Relaxed structures from a DFT study of Ta on Sc's site at the superlattice intrinsic stacking fault on (111) in Al3Sc (Pm-3m)

They can include metastable forms and reference structures, such as a clean host or a free molecule. Learned potentials proposed many of the starting structures, and made any amorphous part.

A guest at one site (Al90Sc29Ta), relaxed in r2SCAN:
120
Lattice="8.6692 -5.0052 0 0 10.0104 0 -2.8897 -1.6684 23.5511" pbc="T T T"
Sc 5.781 -3.332 1.212
Al 1.447 -0.83 1.211
Al 4.336 -0.83 1.209
Al 7.225 -0.829 1.211
Al 0.002 1.673 1.211
Sc 2.891 1.672 1.208
Al 5.781 1.673 1.21
Al 1.447 4.175 1.209
Al 4.337 4.175 1.21
Al 7.226 4.175 1.209
Sc 0.002 6.678 1.212
Al 2.892 6.676 1.211
Al 7.228 -4.167 3.577
Sc 2.892 -1.666 3.57
Al 5.781 -1.662 3.576
Al 1.446 0.838 3.571
Al 4.338 0.837 3.573
Al 7.225 0.839 3.575
Sc 0 3.342 3.57
Al 2.892 3.343 3.573
Sc 5.784 3.343 3.57
Al 1.448 5.842 3.576
Al 4.337 5.843 3.575
Al 0.003 8.348 3.577
Al 4.337 -2.499 5.941
Al 7.226 -2.497 5.94
Al 2.892 0.001 5.928
Al 1.444 2.509 5.928
Al 4.34 2.509 5.927
Al 7.228 2.508 5.942
Al 0.001 5.011 5.941
Al 5.783 5.01 5.942
Al 1.447 7.511 5.94
Sc 0.005 0.006 5.952
Sc 5.778 0.007 5.952
Sc 2.892 5.005 5.952
Sc 5.784 -3.33 8.316
Al 1.463 -0.834 8.293
Al 4.323 -0.835 8.296
Al 7.228 -0.828 8.296
Al 0.006 1.689 8.293
Sc 2.895 1.674 8.257
Al 5.782 1.69 8.294
Al 1.436 4.166 8.296
Al 4.351 4.168 8.294
Al 7.229 4.177 8.299
Sc 0.006 6.679 8.316
Al 2.894 6.679 8.296
Al 7.328 -4.204 10.644
Al 5.762 -1.557 10.645
Al 7.127 0.803 10.645
Al 1.53 5.773 10.645
Al 4.256 5.775 10.645
Al 0.021 8.453 10.644
Sc 2.892 -1.689 10.662
Al 1.432 0.83 10.661
Al 4.352 0.83 10.66
Sc -0.02 3.354 10.662
Al 2.892 3.359 10.66
Sc 5.804 3.354 10.662
Sc 5.782 -3.332 12.945
Sc 0.002 6.679 12.945
Al 2.893 -3.435 12.98
Al -1.356 -0.779 12.979
Al 1.4 -0.764 12.982
Al 4.384 -0.764 12.981
Al 0.036 1.599 12.982
Al 5.75 1.602 12.983
Ta 2.893 1.673 13.016
Al -1.531 4.228 12.98
Al 1.528 4.183 12.981
Al 4.259 4.183 12.983
Al 4.338 -4.169 15.306
Al 0.004 -1.663 15.308
Sc 2.89 -1.674 15.313
Al 5.778 -1.663 15.308
Al -1.441 0.84 15.308
Al 1.464 0.848 15.306
Al 4.32 0.848 15.308
Sc -0.007 3.345 15.313
Al 2.891 3.322 15.308
Sc 5.789 3.346 15.316
Al -1.445 5.846 15.306
Al 1.446 5.841 15.308
Al 5.785 -4.999 17.672
Al 1.448 -2.501 17.672
Al 4.337 -2.501 17.67
Sc 0.008 0.008 17.654
Al 2.893 0.013 17.665
Sc 5.778 0.008 17.654
Al -1.445 2.509 17.672
Al 1.455 2.504 17.665
Al 4.331 2.504 17.666
Al 0 5.012 17.67
Sc 2.893 5.004 17.654
Al -1.439 7.515 17.672
Al 2.893 -3.333 20.032
Sc 5.783 -3.331 20.034
Al -1.441 -0.829 20.033
Al 1.446 -0.827 20.032
Al 4.34 -0.827 20.034
Al 0.004 1.67 20.032
Sc 2.893 1.674 20.031
Al 5.783 1.67 20.033
Al -1.443 4.177 20.032
Al 1.451 4.177 20.034
Al 4.335 4.178 20.033
Sc 0.003 6.679 20.034
Al 4.337 -4.166 22.398
Al 0.003 -1.663 22.396
Sc 2.893 -1.662 22.397
Al 5.783 -1.662 22.396
Al -1.441 0.839 22.396
Al 1.448 0.839 22.397
Al 4.339 0.838 22.396
Sc 0.004 3.341 22.397
Al 2.893 3.344 22.396
Sc 5.783 3.342 22.397
Al -1.442 5.844 22.398
Al 1.449 5.844 22.396

A guest at one site (Al90Sc29Ta), relaxed in r2SCAN:
120
Lattice="8.6692 -5.0052 0 0 10.0104 0 -2.8897 -1.6684 23.5511" pbc="T T T"
Sc 5.782 -3.333 1.208
Al 1.449 -0.831 1.207
Al 4.337 -0.831 1.206
Al 7.227 -0.83 1.207
Al 0.002 1.675 1.207
Sc 2.891 1.672 1.208
Al 5.781 1.673 1.207
Al 1.445 4.176 1.206
Al 4.336 4.175 1.207
Al 7.225 4.175 1.205
Sc 0.002 6.678 1.208
Al 2.892 6.679 1.207
Al 7.228 -4.168 3.572
Sc 2.892 -1.664 3.57
Al 5.781 -1.664 3.572
Al 1.446 0.838 3.571
Al 4.338 0.838 3.572
Al 7.225 0.838 3.57
Sc 0.002 3.341 3.57
Al 2.892 3.343 3.572
Sc 5.781 3.341 3.566
Al 1.447 5.843 3.572
Al 4.336 5.843 3.57
Al 0.002 8.348 3.572
Al 4.336 -2.497 5.936
Al 7.228 -2.497 5.935
Sc 0.004 0.005 5.947
Al 2.892 0.003 5.936
Sc 5.782 0.003 5.945
Al 1.446 2.508 5.936
Al 4.34 2.509 5.931
Al 7.224 2.509 5.932
Al 0.003 5.009 5.936
Sc 2.891 5.011 5.945
Al 5.782 5.007 5.932
Al 1.449 7.513 5.935
Sc 5.784 -3.331 8.298
Al 1.456 -0.835 8.297
Al 4.327 -0.832 8.298
Al 7.238 -0.832 8.296
Al 0.002 1.683 8.297
Sc 2.894 1.674 8.296
Al 5.783 1.682 8.281
Al 1.44 4.169 8.298
Al 4.346 4.172 8.281
Al 7.22 4.172 8.283
Sc 0.005 6.68 8.298
Al 2.896 6.689 8.296
Al 7.294 -4.211 10.634
Al 5.782 -1.571 10.639
Al 1.369 0.794 10.64
Al 4.407 0.803 10.633
Al 7.157 0.804 10.635
Sc 5.782 3.341 10.625
Al 2.896 3.42 10.633
Al 1.528 5.797 10.639
Al 4.271 5.801 10.635
Al -0.002 8.427 10.634
Sc 2.893 -1.663 10.673
Sc 0.003 3.342 10.673
Al 2.907 -3.433 12.996
Sc 5.782 -3.313 12.965
Al -1.429 -0.822 13.011
Al 1.354 -0.79 12.995
Al 4.416 -0.768 12.995
Al -0.01 1.573 12.995
Sc 2.873 1.662 12.963
Al 5.783 1.657 13.011
Al -1.522 4.239 12.996
Al 1.54 4.214 12.995
Al 4.323 4.184 13.011
Sc 0.02 6.669 12.965
Al 4.358 -4.189 15.323
Al -0.03 -1.671 15.326
Sc 2.89 -1.665 15.313
Al 5.781 -1.671 15.324
Al -1.465 0.815 15.326
Al 1.452 0.841 15.321
Al 4.345 0.869 15.325
Sc 0 3.34 15.313
Al 2.922 3.333 15.325
Al 1.44 5.847 15.324
Al -1.451 5.874 15.323
Ta 5.78 3.34 15.386
Al 5.783 -5.009 17.661
Al 1.44 -2.502 17.666
Al 4.345 -2.502 17.665
Sc 0.008 0.008 17.661
Al 2.893 0.014 17.665
Sc 5.782 0.001 17.662
Al -1.449 2.503 17.666
Al 1.455 2.503 17.665
Al 4.346 2.512 17.661
Al 0.003 5.018 17.665
Sc 2.889 5.012 17.662
Al -1.449 7.517 17.661
Al 2.891 -3.333 20.029
Sc 5.783 -3.337 20.029
Al -1.446 -0.832 20.03
Al 1.447 -0.826 20.029
Al 4.339 -0.83 20.03
Al 0.006 1.671 20.029
Sc 2.898 1.677 20.029
Al 5.783 1.679 20.029
Al -1.444 4.175 20.029
Al 1.448 4.178 20.03
Al 4.343 4.174 20.029
Sc -0.001 6.681 20.029
Al 4.34 -4.165 22.396
Al 0.003 -1.664 22.395
Sc 2.893 -1.663 22.39
Al 5.783 -1.664 22.395
Al -1.443 0.84 22.395
Al 1.448 0.839 22.395
Al 4.338 0.84 22.394
Sc 0.004 3.342 22.39
Al 2.894 3.342 22.394
Sc 5.784 3.343 22.392
Al -1.44 5.846 22.396
Al 1.448 5.845 22.395

A guest at one site (Al90Sc29Ta), relaxed in r2SCAN:
120
Lattice="8.6692 -5.0052 0 0 10.0104 0 -2.8897 -1.6684 23.5511" pbc="T T T"
Sc 5.781 -3.333 1.202
Al 1.446 -0.829 1.202
Al 4.338 -0.829 1.202
Al 7.225 -0.829 1.204
Al 0.003 1.672 1.202
Sc 2.892 1.673 1.196
Al 5.781 1.672 1.203
Al 1.449 4.176 1.202
Al 4.336 4.176 1.203
Al 7.226 4.175 1.202
Sc 0.002 6.678 1.202
Al 2.892 6.676 1.204
Al 7.228 -4.168 3.57
Sc 2.891 -1.664 3.566
Al 5.781 -1.661 3.569
Al 1.445 0.838 3.566
Al 4.339 0.836 3.567
Al 7.225 0.837 3.567
Sc 0.001 3.341 3.566
Al 2.891 3.345 3.567
Sc 5.781 3.341 3.566
Al 1.449 5.842 3.569
Al 4.335 5.843 3.567
Al 0.001 8.348 3.57
Al 4.335 -2.498 5.934
Al 7.227 -2.497 5.932
Sc 0.002 0.004 5.946
Al 2.892 0.003 5.933
Sc 5.781 0.004 5.946
Al 1.445 2.508 5.933
Al 4.338 2.508 5.931
Al 7.224 2.508 5.934
Al 0.001 5.008 5.934
Sc 2.891 5.009 5.946
Al 5.782 5.007 5.934
Al 1.448 7.513 5.932
Sc 5.783 -3.331 8.295
Al 1.457 -0.834 8.291
Al 4.33 -0.834 8.295
Al 7.235 -0.833 8.292
Al 0.004 1.684 8.291
Sc 2.894 1.674 8.296
Al 5.783 1.682 8.292
Al 1.44 4.172 8.295
Al 4.345 4.172 8.292
Al 7.218 4.171 8.293
Sc 0.004 6.679 8.295
Al 2.893 6.687 8.292
Al 7.296 -4.208 10.639
Al 5.782 -1.584 10.64
Al 1.377 0.798 10.641
Al 4.406 0.798 10.64
Al 7.158 0.799 10.641
Al 2.891 3.422 10.64
Al 1.516 5.804 10.64
Al 4.269 5.804 10.641
Al 0.001 8.428 10.639
Sc 2.891 -1.663 10.662
Sc 0.003 3.34 10.662
Sc 5.782 3.342 10.662
Al 2.896 -3.416 12.992
Sc 5.789 -3.336 12.978
Al -1.37 -0.788 12.995
Al 1.374 -0.786 12.997
Al 4.411 -0.79 12.991
Al 0.004 1.588 12.997
Al 5.781 1.589 12.992
Sc 2.886 1.669 12.978
Al -1.514 4.221 12.992
Al 1.518 4.22 12.991
Al 4.264 4.217 12.992
Sc 0.003 6.686 12.978
Al 4.349 -4.158 15.338
Sc 2.896 -1.668 15.327
Al 5.779 -1.678 15.34
Al 4.324 0.847 15.34
Sc 0.001 3.347 15.327
Al 2.893 3.326 15.34
Sc 5.775 3.337 15.327
Al 1.433 5.849 15.34
Al -1.429 5.85 15.338
Al 0.002 -1.666 15.356
Al -1.444 0.84 15.356
Al 1.45 0.84 15.354
Al 5.807 -5 17.68
Al 1.436 -2.476 17.681
Al 4.338 -2.497 17.678
Ta 0.004 0.005 17.658
Al 2.869 0.005 17.679
Sc 5.783 0.006 17.666
Al -1.429 2.487 17.681
Al 1.436 2.487 17.679
Al 4.337 2.507 17.679
Al 0.004 5.011 17.678
Sc 2.894 5.011 17.666
Al -1.43 7.534 17.68
Al 2.893 -3.325 20.021
Sc 5.777 -3.328 20.034
Al -1.428 -0.821 20.002
Al 1.435 -0.821 20.001
Al 4.332 -0.833 20.022
Al 0.003 1.659 20.001
Sc 2.9 1.677 20.034
Al 5.784 1.681 20.021
Al -1.435 4.173 20.021
Al 1.442 4.172 20.022
Al 4.345 4.174 20.021
Sc 0.004 6.672 20.034
Al 4.337 -4.164 22.39
Al 0.003 -1.657 22.383
Sc 2.888 -1.659 22.381
Al 5.781 -1.662 22.388
Al -1.436 0.836 22.383
Al 1.445 0.838 22.385
Al 4.339 0.841 22.388
Sc 0.004 3.335 22.381
Al 2.895 3.342 22.388
Sc 5.789 3.346 22.381
Al -1.441 5.843 22.39
Al 1.448 5.843 22.388

A guest at one site (Al90Sc29Ta), relaxed in r2SCAN:
120
Lattice="8.6692 -5.0052 0 0 10.0104 0 -2.8897 -1.6684 23.5511" pbc="T T T"
Sc 5.782 -3.339 1.195
Al 1.447 -0.828 1.201
Al 4.338 -0.831 1.199
Al 7.225 -0.831 1.201
Al 0.004 1.672 1.201
Sc 2.896 1.675 1.195
Al 5.781 1.678 1.194
Al 1.446 4.177 1.199
Al 4.341 4.172 1.194
Al 7.222 4.173 1.194
Sc -0.003 6.681 1.195
Al 2.89 6.677 1.201
Al 7.227 -4.167 3.566
Sc 2.891 -1.665 3.56
Al 5.781 -1.664 3.566
Al 1.445 0.838 3.564
Al 4.337 0.839 3.565
Al 7.227 0.84 3.564
Sc 0.001 3.341 3.56
Al 2.892 3.341 3.565
Sc 5.782 3.341 3.555
Al 1.447 5.844 3.566
Al 4.338 5.844 3.564
Al 0.002 8.347 3.566
Al 4.336 -2.498 5.929
Al 7.227 -2.497 5.928
Sc 0.003 0.005 5.942
Al 2.892 0.002 5.928
Sc 5.781 0.004 5.941
Al 1.445 2.508 5.928
Al 4.337 2.507 5.926
Al 7.227 2.507 5.928
Al 0.002 5.009 5.929
Sc 2.892 5.01 5.941
Al 5.782 5.01 5.928
Al 1.448 7.512 5.928
Sc 5.783 -3.331 8.293
Al 1.455 -0.833 8.287
Al 4.33 -0.834 8.29
Al 7.234 -0.833 8.287
Al 0.003 1.681 8.287
Sc 2.893 1.674 8.287
Al 5.783 1.682 8.287
Al 1.44 4.172 8.29
Al 4.345 4.172 8.287
Al 7.221 4.172 8.289
Sc 0.004 6.679 8.293
Al 2.893 6.687 8.287
Al 7.297 -4.207 10.635
Al 5.779 -1.582 10.635
Al 1.38 0.8 10.635
Al 4.404 0.799 10.633
Al 7.156 0.799 10.637
Al 2.891 3.419 10.633
Al 1.517 5.801 10.635
Al 4.267 5.802 10.637
Al 0.002 8.428 10.635
Sc 2.892 -1.666 10.655
Sc 0.001 3.342 10.655
Sc 5.783 3.342 10.656
Al 2.893 -3.412 12.989
Sc 5.782 -3.332 12.969
Al -1.374 -0.79 12.987
Al 1.379 -0.788 12.989
Al 4.406 -0.789 12.988
Al 0.004 1.593 12.989
Al 5.782 1.593 12.989
Sc 2.892 1.673 12.976
Al -1.511 4.217 12.989
Al 1.516 4.215 12.988
Al 4.268 4.216 12.989
Sc 0.002 6.679 12.969
Al 4.343 -4.16 15.331
Al -0.001 -1.671 15.334
Sc 2.891 -1.657 15.338
Al 5.783 -1.672 15.334
Al -1.451 0.84 15.334
Al 1.46 0.846 15.339
Al 4.324 0.846 15.341
Sc 0.008 3.337 15.338
Al 2.892 3.326 15.341
Sc 5.774 3.337 15.338
Al -1.434 5.847 15.331
Al 1.441 5.849 15.334
Al 5.783 -5.007 17.695
Al 1.454 -2.493 17.696
Al 4.332 -2.494 17.694
Sc -0.004 0.001 17.672
Al 2.893 0.019 17.711
Sc 5.79 0.002 17.672
Al -1.435 2.511 17.696
Al 1.46 2.501 17.711
Al 4.326 2.501 17.714
Al 0.004 5.004 17.694
Sc 2.894 5.018 17.672
Al -1.448 7.517 17.695
Al 2.894 -3.333 20.037
Sc 5.783 -3.331 20.041
Al -1.441 -0.829 20.038
Al 1.458 -0.806 20.038
Al 4.327 -0.807 20.039
Al 0.028 1.671 20.038
Ta 2.894 1.674 20.04
Al 5.759 1.672 20.038
Al -1.443 4.178 20.037
Al 1.461 4.156 20.039
Al 4.325 4.157 20.038
Sc 0.004 6.679 20.041
Al 4.331 -4.17 22.385
Al 0.003 -1.653 22.383
Sc 2.894 -1.669 22.391
Al 5.783 -1.653 22.383
Al -1.433 0.834 22.383
Al 1.458 0.845 22.368
Al 4.329 0.845 22.367
Sc -0.001 3.345 22.391
Al 2.894 3.331 22.367
Sc 5.789 3.346 22.392
Al -1.449 5.84 22.385
Al 1.457 5.84 22.383

A guest at one site (Al90Sc29Ta), relaxed in r2SCAN:
120
Lattice="8.6692 -5.0052 0 0 10.0104 0 -2.8897 -1.6684 23.5511" pbc="T T T"
Sc 5.776 -3.33 1.204
Al 1.437 -0.824 1.178
Al 4.33 -0.834 1.194
Al 7.233 -0.834 1.196
Al 0.002 1.662 1.178
Sc 2.897 1.676 1.205
Al 5.781 1.681 1.196
Al 1.44 4.172 1.194
Al 4.343 4.171 1.196
Al 7.235 4.181 1.176
Sc 0.001 6.672 1.204
Al 2.892 6.686 1.196
Al 7.231 -4.171 3.558
Sc 2.885 -1.66 3.554
Al 5.779 -1.663 3.562
Al 1.442 0.836 3.556
Al 4.339 0.839 3.563
Al 7.226 0.837 3.561
Sc 0.002 3.334 3.554
Al 2.893 3.343 3.563
Sc 5.786 3.344 3.553
Al 1.447 5.841 3.562
Al 4.335 5.845 3.561
Al 0.001 8.353 3.558
Al 4.334 -2.496 5.926
Al 7.229 -2.497 5.924
Sc 0.003 0.005 5.931
Al 2.892 0.001 5.926
Sc 5.781 0.004 5.936
Al 1.444 2.509 5.926
Al 4.338 2.508 5.925
Al 7.224 2.509 5.925
Al 0.002 5.006 5.926
Sc 2.891 5.01 5.936
Al 5.782 5.006 5.925
Al 1.449 7.514 5.924
Sc 5.784 -3.331 8.287
Al 1.458 -0.834 8.281
Al 4.33 -0.834 8.286
Al 7.236 -0.833 8.283
Al 0.004 1.684 8.281
Sc 2.895 1.674 8.288
Al 5.783 1.682 8.283
Al 1.44 4.172 8.286
Al 4.345 4.172 8.283
Al 7.218 4.171 8.284
Sc 0.004 6.679 8.287
Al 2.894 6.688 8.283
Al 7.297 -4.208 10.629
Al 5.781 -1.582 10.629
Al 1.377 0.798 10.63
Al 4.409 0.797 10.63
Al 7.157 0.798 10.631
Sc 5.782 3.342 10.65
Al 2.892 3.424 10.63
Al 1.518 5.802 10.629
Al 4.267 5.804 10.631
Al 0.002 8.428 10.629
Sc 2.892 -1.663 10.653
Sc 0.002 3.341 10.653
Al 2.894 -3.413 12.985
Sc 5.783 -3.332 12.963
Al -1.374 -0.79 12.985
Al 1.377 -0.788 12.985
Al 4.407 -0.79 12.983
Al 0.003 1.592 12.985
Al 5.783 1.593 12.986
Sc 2.891 1.672 12.961
Al -1.512 4.217 12.985
Al 1.517 4.216 12.983
Al 4.268 4.216 12.986
Sc 0.003 6.679 12.963
Al 4.344 -4.163 15.329
Al 0 -1.671 15.332
Sc 2.891 -1.665 15.33
Al 5.781 -1.671 15.331
Al -1.45 0.841 15.332
Al 1.454 0.843 15.327
Al 4.33 0.842 15.331
Sc 0.001 3.341 15.33
Al 2.891 3.334 15.331
Sc 5.78 3.34 15.336
Al -1.436 5.848 15.329
Al 1.44 5.847 15.331
Al 5.783 -5.005 17.694
Al 1.448 -2.499 17.69
Al 4.34 -2.497 17.689
Sc -0.002 0.002 17.682
Al 2.891 0.007 17.688
Sc 5.783 0.012 17.681
Al -1.444 2.508 17.69
Al 1.449 2.505 17.688
Al 4.342 2.51 17.696
Al 0.005 5.012 17.689
Sc 2.899 5.007 17.681
Al -1.446 7.516 17.694
Sc 5.784 -3.325 20.049
Sc 2.887 1.67 20.048
Sc 0.01 6.676 20.049
Al 2.894 -3.342 20.053
Al -1.451 -0.835 20.074
Al 1.439 -0.823 20.054
Al 4.346 -0.824 20.055
Al 0.004 1.663 20.054
Al 5.783 1.684 20.072
Al -1.45 4.182 20.053
Al 1.457 4.181 20.055
Al 4.347 4.171 20.072
Al 4.35 -4.187 22.401
Al -0.02 -1.662 22.4
Sc 2.894 -1.663 22.399
Al 5.783 -1.662 22.399
Al -1.452 0.819 22.4
Al 1.448 0.839 22.4
Al 4.35 0.86 22.4
Sc 0.004 3.343 22.399
Al 2.917 3.342 22.4
Ta 5.784 3.343 22.402
Al 1.449 5.844 22.399
Al -1.454 5.866 22.401
